Relaxed structures: amorphous Zn42Ga25Sn21Si12 oxide

A learned potential made each cell by melting and quenching, and DFT then relaxed it at 0 K.

A cell of the glass, with its volume free (Ga10O60Si5Sn9Zn17), relaxed in r2SCAN+rVV10:
101
Lattice="10.7108 0 0 0 10.7108 0 0 0 10.7108" pbc="T T T"
O 3.343 1.159 0.398
O 6.706 4.932 0.451
O 1.06 9.759 0.604
Zn 1.96 2.916 0.679
O 9.49 7.383 0.944
O 4.107 5.7 0.964
O 6.034 2.034 1.124
Sn 10.358 5.55 1.117
Sn 5.067 3.891 1.163
O 1.497 6.363 1.185
Ga 10.113 9.612 1.246
Zn 2.443 8.59 1.282
Sn 6.176 8.808 1.348
O 4.333 8.278 1.869
O 0.634 3.969 2.041
O 3.324 3.277 2.059
O 8.89 4.556 2.186
Zn 3.328 1.176 2.328
O 7.274 10.129 2.308
Zn 7.302 5.502 2.353
Ga 6.474 1.057 2.583
Ga 4.663 6.569 2.592
Zn 2.217 4.873 2.806
O 6.542 7.25 2.752
O 5.533 4.769 3.018
O 9.88 10.068 2.994
O 1.874 8.803 3.101
O 4.852 0.395 3.191
O 1.718 1.116 3.392
Sn 10.079 3.977 3.762
O 3.272 6.143 3.838
O 10.316 5.97 3.881
O 7.5 1.587 4.053
Sn 0.781 10.174 4.19
Zn 8.382 10.337 4.264
O 10.167 2.218 4.624
Ga 1.994 2.376 4.72
O 1.334 4.109 4.654
Sn 2.605 7.928 4.75
O 4.589 8.288 4.714
Ga 5.061 10.032 4.654
Zn 6.615 7.578 4.788
O 3.849 2.722 4.893
Zn 4.519 4.716 4.906
O 8.239 4.081 5.014
O 0.366 8.13 5.062
Si 10.037 6.886 5.188
O 6.844 9.575 5.201
Si 7.614 2.603 5.342
O 2.367 9.894 5.412
O 8.451 7.062 5.475
O 9.985 10.451 5.646
O 5.762 6.008 5.78
O 6.105 2.878 5.928
O 4.749 0.436 6.082
Si 4.713 2.051 6.113
O 1.541 1.658 6.35
Zn 7.515 5.426 6.409
Ga 10.396 2.089 6.498
O 8.377 1.94 6.615
Zn 1.335 4.684 6.621
O 10.645 6.189 6.598
O 3.269 4.769 6.71
O 2.644 7.404 6.671
Zn 2.672 0.185 7.016
Zn 4.488 6.805 7.053
Zn 6.543 9.699 7.217
Si 9.981 10.135 7.28
O 4.097 2.258 7.596
O 10.626 3.628 7.624
Ga 1.043 7.51 7.596
O 8.418 9.955 7.733
O 0.469 9.207 7.786
O 5.356 8.38 7.924
O 10.247 0.891 7.997
Ga 8.117 1.074 8.336
O 7.608 5.139 8.315
Sn 3.865 4.013 8.445
Zn 9.673 5.639 8.425
O 6.311 0.718 8.503
O 3.344 10.62 8.789
O 4.495 5.893 8.921
O 1.161 6.279 8.91
O 9.155 7.421 8.939
Ga 4.292 9.051 9.232
Ga 10.389 2.872 9.358
Zn 6.372 6.179 9.496
O 8.609 2.287 9.593
O 5.074 3.191 9.857
O 2.466 4.15 9.86
Sn 5.012 1.137 9.979
Zn 7.783 3.923 9.97
Zn 1.815 0.275 10.068
O 9.859 4.579 10.145
O 3.024 8.102 10.104
Sn 2.676 6.155 10.235
O 0.78 1.881 10.347
Si 8.679 8.015 10.314
O 7.049 7.707 10.57
O 8.851 9.608 10.643
O 5.353 9.916 10.568

A cell of the glass, with its volume free (Ga10O58Si5Sn8Zn17), relaxed in r2SCAN+rVV10:
98
Lattice="10.8167 0 0 0 10.8167 0 0 0 10.8167" pbc="T T T"
O 2.49 10.031 0.045
Zn 8.519 9.459 0.236
O 8.036 2.607 0.332
Sn 10.657 6.325 0.276
O 7.254 0.152 0.468
Si 8.564 4.15 0.477
Zn 0.657 2.727 0.639
O 4.222 4.391 0.608
O 3.523 7.478 0.588
O 10.202 4.23 0.688
O 0.925 8.041 0.659
Zn 0.766 10.572 0.991
Ga 3.35 5.83 1.324
O 1.519 5.468 1.519
Zn 4.738 2.719 1.572
O 7.854 4.912 1.692
O 9.803 9.873 1.674
Ga 7.572 1.457 1.763
O 0.975 1.535 2.195
O 9.985 6.801 2.223
O 6.178 2.185 2.67
Sn 0.061 8.546 2.791
O 1.587 9.829 2.799
O 3.349 2.736 3.036
O 8.781 1.627 3.115
O 4.068 5.404 3.083
Ga 0.802 5.505 3.216
O 4.26 0.164 3.418
Zn 10.348 0.645 3.396
Sn 2.414 0.784 3.415
Sn 8.474 5.833 3.351
O 7.072 7.277 3.417
O 10.105 4.649 3.806
Si 3.418 4.123 3.9
O 1.166 7.23 3.943
Zn 5.387 6.634 4.058
Zn 5.329 1.556 4.373
Ga 8.16 2.725 4.438
O 1.93 4.541 4.377
O 7.425 4.452 4.358
O 4.182 8.052 4.399
O 9.962 9.617 4.352
O 1.011 0.837 4.925
Zn 7.715 8.422 4.872
O 9.154 7.076 4.973
Zn 4.745 9.768 4.958
Ga 2.575 7.626 5.089
O 4.336 3.79 5.214
O 6.699 2.284 5.538
Zn 0.023 4.163 5.593
O 9.496 2.596 5.745
Ga 6.21 4.171 5.771
O 6.648 9.65 5.783
O 4.286 0.655 5.922
O 5.637 5.962 6.001
O 2.203 9.242 5.958
Sn 0.32 9.848 5.961
Si 9.653 6.915 6.526
O 2.795 6.534 6.598
Zn 0.589 1.813 6.743
Zn 3.111 4.202 6.758
O 10.586 5.639 6.791
O 1.385 3.485 6.91
O 10.696 8.132 6.937
O 7.438 4.164 7.222
O 10.643 0.21 7.418
Ga 8.53 2.672 7.358
O 8.322 7.029 7.407
Si 4.146 1.058 7.458
Sn 4.671 6.669 7.598
O 4.765 8.636 7.595
Ga 6.368 9.692 7.614
O 4.083 2.631 7.769
Zn 2.922 9.318 7.817
Zn 1.258 6.779 7.904
O 2.78 0.397 8.065
O 5.442 0.406 8.288
O 7.943 1.22 8.441
O 10.017 2.81 8.437
O 3.778 5.104 8.461
Zn 0.64 3.98 8.732
Ga 6.972 4.804 8.859
O 6.211 6.48 8.982
O 7.428 9.262 9.046
Zn 9.787 0.946 9.08
Ga 7.872 7.475 9.104
O 2.273 8.073 9.105
O 0.718 5.744 9.446
O 6.034 3.376 9.465
Sn 3.985 3.483 9.664
Zn 2.177 0.892 9.824
Sn 6.486 1.4 9.821
O 8.422 5.005 9.916
O 2.048 2.926 9.963
O 0.244 0.985 10.435
O 9.092 7.631 10.485
O 4.603 1.693 10.671
Si 2.381 8.411 10.718

A cell of the glass, with its volume free (Ga10O58Si5Sn8Zn17), relaxed in r2SCAN+rVV10:
98
Lattice="10.7182 0 0 0 10.7182 0 0 0 10.7182" pbc="T T T"
O 1.679 7.169 0.089
O 8.962 3.908 0.198
O 5.442 5.189 0.179
Zn 9.774 5.721 0.271
Ga 0.652 8.646 0.573
O 4.314 7.915 0.733
O 9.65 7.942 0.781
O 10.254 1.462 1.114
Zn 5.742 1.698 1.14
Ga 8.162 9.054 1.128
Ga 4.4 4.055 1.238
Ga 2.982 6.796 1.323
O 6.742 8.025 1.522
O 2.929 4.989 1.604
O 1.548 9.806 1.671
O 10.648 5.044 1.933
Sn 9.418 3.084 1.986
O 6.058 0.084 2.072
Zn 5.009 9.018 2.221
O 2.553 2.23 2.315
Sn 0.983 1.02 2.352
O 8.507 10.105 2.625
O 5.275 3.153 2.668
Zn 1.561 4.065 2.698
O 7.816 1.978 2.754
Si 7.322 0.463 3.042
O 8.392 4.498 3.035
O 3.002 7.281 3.107
O 0.316 7.734 3.195
O 0.076 2.679 3.446
Ga 9.96 6.048 3.405
Sn 1.97 8.929 3.64
Ga 6.724 3.951 3.659
O 3.678 10.076 3.653
O 8.537 7.185 3.832
Zn 9.595 8.853 3.75
Zn 3.675 2.436 3.86
O 5.759 5.559 3.922
O 5.55 8.423 4.008
O 0.859 10.643 4.013
Zn 3.872 5.938 4.264
O 2.678 4.348 4.416
O 6.783 0.425 4.594
Sn 6.809 7.105 4.76
O 10.467 5.046 4.897
Zn 9.468 3.399 4.965
Sn 5.114 10.052 5.15
O 7.379 3.339 5.321
O 4.197 1.48 5.418
O 9.279 9.749 5.358
Zn 10.654 0.37 5.62
O 1.793 8.604 5.609
Ga 1.363 4.689 5.704
O 3.875 6.967 6.039
O 6.845 8.846 6.086
Zn 7.732 1.458 6.153
O 9.651 1.92 6.17
O 6.959 6.224 6.494
Si 2.407 7.462 6.535
Si 8.351 9.232 6.575
Zn 2.893 0.825 6.739
O 1.478 6.159 6.8
Zn 4.937 2.632 6.851
O 1.364 3.357 6.944
Zn 7.136 4.388 6.947
O 4.175 9.935 6.925
O 1.107 0.282 7.226
O 9.114 8.034 7.331
Zn 5.212 6.395 7.368
O 6.387 1.588 7.548
O 5.095 4.436 7.481
O 8.286 10.524 7.521
Zn 10.589 1.906 7.977
O 3.383 2.29 8.136
O 2.309 7.987 8.125
Si 2.092 3.335 8.435
Ga 1.462 9.699 8.47
Ga 4.453 9.356 8.725
O 7.396 4.061 8.823
O 5.232 7.681 8.838
O 8.95 1.882 8.978
O 2.523 4.806 9.012
Ga 1.513 6.349 9.01
Sn 7.254 0.526 9.064
O 10.411 6.307 9.249
Zn 5.404 3.983 9.319
Sn 9.182 7.963 9.273
O 1.094 2.509 9.371
O 2.918 10.203 9.453
O 0.103 9.24 9.572
O 5.434 10.639 9.659
Zn 3.719 1.19 9.773
Si 8.181 3.055 9.784
O 7.826 6.668 9.953
O 8.055 9.614 10.071
O 7.146 2.012 10.561
Sn 6.007 7.086 10.641
O 4.496 2.692 10.686

A cell of the glass, with its volume free (Ga10O60Si5Sn9Zn17), relaxed in r2SCAN+rVV10:
101
Lattice="10.7474 0 0 0 10.7474 0 0 0 10.7474" pbc="T T T"
O 8.651 6.812 0.046
O 6.474 9.029 0.335
Sn 8.222 4.851 0.387
Si 4.88 4.987 0.37
O 6.356 5.704 0.436
Zn 4.488 8.934 0.395
O 7.702 0.634 0.592
Sn 6.193 1.967 0.886
O 3.652 5.818 1.05
O 9.095 9.288 1.23
Si 7.561 9.9 1.183
O 5.006 3.617 1.257
O 1.075 10.376 1.291
O 0.08 6.499 1.587
Ga 9.34 7.501 1.687
Sn 2.965 0.295 1.831
O 2.48 2.234 1.876
O 4.984 0.782 2.049
O 3.694 9.115 2.139
O 8.592 4.482 2.268
Zn 10.337 10.647 2.487
O 10.241 1.846 2.648
O 1.468 4.46 2.605
O 7.047 2.221 2.709
Zn 3.363 7.054 2.689
Zn 3.578 3.803 2.757
O 7.08 9.855 2.767
Si 0.688 5.834 2.951
Ga 1.146 2.642 3.099
Ga 8.735 2.791 3.095
O 8.223 7.186 3.121
O 5.192 7.169 3.254
Zn 5.299 9.05 3.409
O 1.64 7.041 3.568
O 2.171 0.341 3.707
Ga 5.66 1.394 3.763
O 9.901 9.403 3.879
Ga 8.156 8.856 3.98
Ga 8.432 5.509 4.084
O 10.31 5.555 4.066
O 4.481 2.695 4.174
O 3.541 5.206 4.326
Ga 5.246 5.884 4.533
Zn 0.728 8.509 4.545
O 6.738 4.84 4.559
O 8.886 3.449 4.818
O 4.589 10.509 4.768
O 1.353 2.857 4.945
O 6.723 8.793 5.147
Si 2.926 10.628 5.054
O 6.898 1.168 5.174
O 2.34 9.192 5.463
Zn 3.257 2.935 5.587
Zn 7.121 3.154 5.625
Zn 10.584 3.774 5.634
O 8.686 6.469 5.847
Zn 2.546 5.698 5.949
O 2.748 0.983 6.267
O 5.319 6.553 6.294
Sn 6.143 10.416 6.305
O 0.004 8.042 6.385
O 0.564 5.419 6.465
Si 10.13 6.574 6.63
O 10.416 0.27 6.707
Zn 7.286 7.517 6.713
O 3.644 4.241 7
Zn 1.648 8.656 7.245
O 5.331 1.214 7.382
O 2.721 7.055 7.366
O 7.597 9.51 7.408
Sn 1.09 1.334 7.529
O 6.89 3.624 7.493
Zn 5.606 4.992 7.56
O 4.71 9.549 7.625
O 10.628 3.026 7.732
Ga 9.127 10.389 7.838
Sn 4.534 7.576 7.919
O 9.722 6.318 8.199
O 1.978 10.275 8.323
O 8.216 1.263 8.435
O 6.438 6.921 8.406
Ga 6.538 2.155 8.516
O 2.691 2.101 8.644
Zn 0.264 4.867 8.593
Sn 3.931 0.47 8.716
Ga 3.125 3.912 8.745
O 9.893 9.477 9.241
Sn 9.48 2.408 9.425
O 4.693 4.582 9.525
O 1.886 4.967 9.504
O 0.261 1.16 9.593
Zn 10.05 7.574 9.57
O 5.354 1.551 9.844
O 4.141 7.594 9.854
O 1.146 7.998 10.063
Sn 0.944 9.993 10.106
O 9.875 4.172 10.196
Zn 6.798 7.393 10.186
Zn 2.442 6.614 10.34
O 7.511 3.087 10.366
O 3.3 10.502 10.527

A cell of the glass, with its volume free (Ga10O58Si4Sn9Zn17), relaxed in r2SCAN+rVV10:
98
Lattice="10.625 0 0 0 10.625 0 0 0 10.625" pbc="T T T"
Zn 1.714 0.843 0.009
Ga 4.845 0.593 0.092
O 8.964 8.649 0.142
Ga 1.014 3.688 0.238
O 6.592 10.428 0.34
O 4.62 5.421 0.351
O 8.367 6.163 0.542
O 8.131 2.008 0.798
Sn 5.205 3.6 0.988
Sn 8.314 4.204 0.968
O 3.29 7.969 1.044
O 3.282 0.282 1.064
O 0.393 1.899 1.077
Ga 4.932 7.065 1.249
Si 9.186 7.394 1.191
O 0.191 7.332 1.339
Si 7.142 0.902 1.452
Zn 1.74 6.185 1.582
O 5.668 1.609 1.666
O 0.903 9.981 1.75
O 1.133 4.281 1.96
O 6.673 4.082 2.248
O 3.85 3.194 2.41
Sn 2.72 9.377 2.373
O 9.302 4.626 2.609
Ga 0.355 1.045 2.702
O 8.741 7.849 2.703
O 7.636 0.362 2.854
O 5.54 7.155 2.937
Zn 4.013 1.367 3.077
O 2.842 5.75 3.239
Sn 2.267 3.829 3.475
Zn 10.42 8.503 3.531
O 1.903 1.634 3.636
O 4.139 10.097 3.557
O 9.626 2.194 3.675
Zn 7.136 7.82 3.697
O 1.763 8.295 3.794
Zn 6.507 3.2 3.914
Si 9.473 3.79 3.95
Zn 4.495 6.014 4.148
O 10.337 10.428 4.114
Ga 8.645 0.541 4.398
O 5.374 1.781 4.671
O 0.171 4.432 4.76
Zn 5.657 10.366 4.779
O 8.132 4.015 4.867
O 7.507 9.519 4.875
O 5.467 4.57 5.123
Zn 1.383 0.589 5.307
O 2.933 3.569 5.324
O 9.689 7.494 5.314
Ga 2.523 8.164 5.475
O 4.067 7.211 5.613
O 6.915 7.036 5.669
Ga 4.629 3.015 5.934
O 8.114 1.276 5.972
Sn 10.5 5.887 6.135
Sn 7.054 5.04 6.325
O 2.052 9.717 6.319
Sn 8.293 8.52 6.43
O 4.981 9.591 6.457
O 0.691 1.786 6.597
O 1.487 6.997 6.669
Zn 1.672 3.349 6.773
O 6.561 3.181 7.051
Sn 5.305 7.663 7.117
O 8.813 5.449 7.22
O 3.975 1.88 7.308
Si 7.504 1.855 7.346
O 9.692 9.562 7.317
Ga 4.892 0.291 7.696
Zn 10.222 0.792 7.724
O 0.636 4.79 7.681
Zn 0.87 8.975 7.652
O 3.298 4.475 7.869
O 5.992 5.847 7.873
O 7.027 8.45 7.985
O 6.6 0.783 8.133
O 8.823 2.216 8.287
Zn 9.536 4.072 8.427
Sn 2.203 6.084 8.522
O 3.839 7.328 8.481
Ga 3.463 2.928 8.81
O 1.41 8.069 9.255
O 4.178 10.267 9.259
O 0.184 0.169 9.541
O 1.875 2.552 9.626
Ga 6.1 5.818 9.714
Zn 3.248 8.665 9.756
Zn 7.287 8.92 9.875
O 4.654 2.393 10.09
O 6.812 4.173 10.2
Zn 9.623 1.585 10.278
O 9.833 3.794 10.285
O 1.786 5.376 10.319
O 5.997 7.537 10.427
Zn 0.248 9.051 10.587

A cell of the glass, with its volume free (Ga10O58Si5Sn8Zn17), relaxed in r2SCAN+rVV10:
98
Lattice="10.6975 0 0 0 10.6975 0 0 0 10.6975" pbc="T T T"
O 3.535 6.909 0.049
Zn 6.293 7.205 0.218
O 10.311 8.783 0.345
Zn 1.099 10.115 0.422
O 8.65 4.445 0.521
O 2.97 9.897 0.709
Sn 2.289 3.193 0.997
Zn 6.741 10.508 1.059
Zn 4.223 8.525 1.179
Ga 9.62 1.526 1.392
Ga 2.401 6.34 1.373
O 0.647 0.921 1.56
O 3.686 1.803 1.634
O 0.625 6.66 1.584
O 6.155 8.704 1.562
O 5.858 3.387 1.699
O 0.577 3.512 1.815
Si 10.466 8.029 1.789
O 8.446 0.177 1.877
O 3.265 4.773 2.032
O 6.349 6.034 2.112
Sn 7.668 4.376 2.177
Si 5.027 2.21 2.501
O 9.075 7.757 2.543
O 5.884 0.886 2.749
O 3.329 7.448 2.662
O 8.896 2.617 2.777
O 0.709 8.98 2.781
Zn 7.165 7.78 2.957
Sn 4.929 5.035 3.221
Zn 1.212 0.431 3.283
O 9.149 5.134 3.257
Zn 7.709 0.999 3.469
Sn 10.505 3.722 3.658
O 4.361 3.046 3.771
Ga 2.224 8.402 3.765
Zn 10.034 6.632 3.947
O 6.738 4.257 3.973
O 2.668 10.206 4.08
O 0.929 5.29 4.228
O 0.886 2.141 4.516
Zn 2.788 2.722 4.87
O 6.944 7.678 4.898
O 4.663 5.963 4.966
O 7.566 1.771 5.239
O 2.197 7.597 5.43
Ga 7.585 3.671 5.458
O 10.034 7.546 5.546
O 9.471 3.765 5.649
Ga 1.949 5.766 5.671
O 8.181 10.027 5.755
Ga 3.126 10.452 5.837
O 2.96 4.267 6.037
Sn 5.273 7.652 6.035
O 3.529 1.524 6.218
Si 7.914 0.735 6.448
Zn 10.679 2.203 6.38
Sn 8.364 8.103 6.421
O 4.489 9.396 6.351
O 6.251 3.918 6.673
Ga 4.615 4.748 6.69
O 1.469 10.357 6.742
Zn 9.794 5.217 7.013
Zn 0.715 7.903 6.974
O 8.076 6.09 7.138
O 9.217 1.287 7.26
O 0.925 5.858 7.25
O 6.645 0.824 7.543
O 4.406 6.471 7.457
O 6.652 8.384 7.489
O 1.157 2.837 7.745
O 9.713 8.519 7.944
Sn 2.934 2.129 8.051
Zn 6.169 2.665 8.23
Si 1.796 10.042 8.308
O 4.353 3.517 8.363
O 1.989 8.447 8.47
O 3.248 0.134 8.613
Zn 1.156 4.603 8.748
Ga 7.371 5.675 8.802
Sn 6.209 9.936 8.762
O 9.956 4.455 8.943
Zn 3.678 7.656 8.936
Zn 9.528 0.543 9.016
O 7.592 3.692 8.98
O 0.659 10.669 9.273
O 8.052 10.014 9.646
Ga 9.099 8.417 9.663
O 5.129 8.648 9.734
O 5.847 5.661 9.789
Si 8.949 3.62 9.882
Zn 4.114 5.066 9.87
O 8.053 6.987 9.992
O 2.67 2.026 10.098
O 5.616 0.645 10.226
O 9.371 2.08 10.299
O 2.26 4.673 10.3
Ga 3.801 0.612 10.645
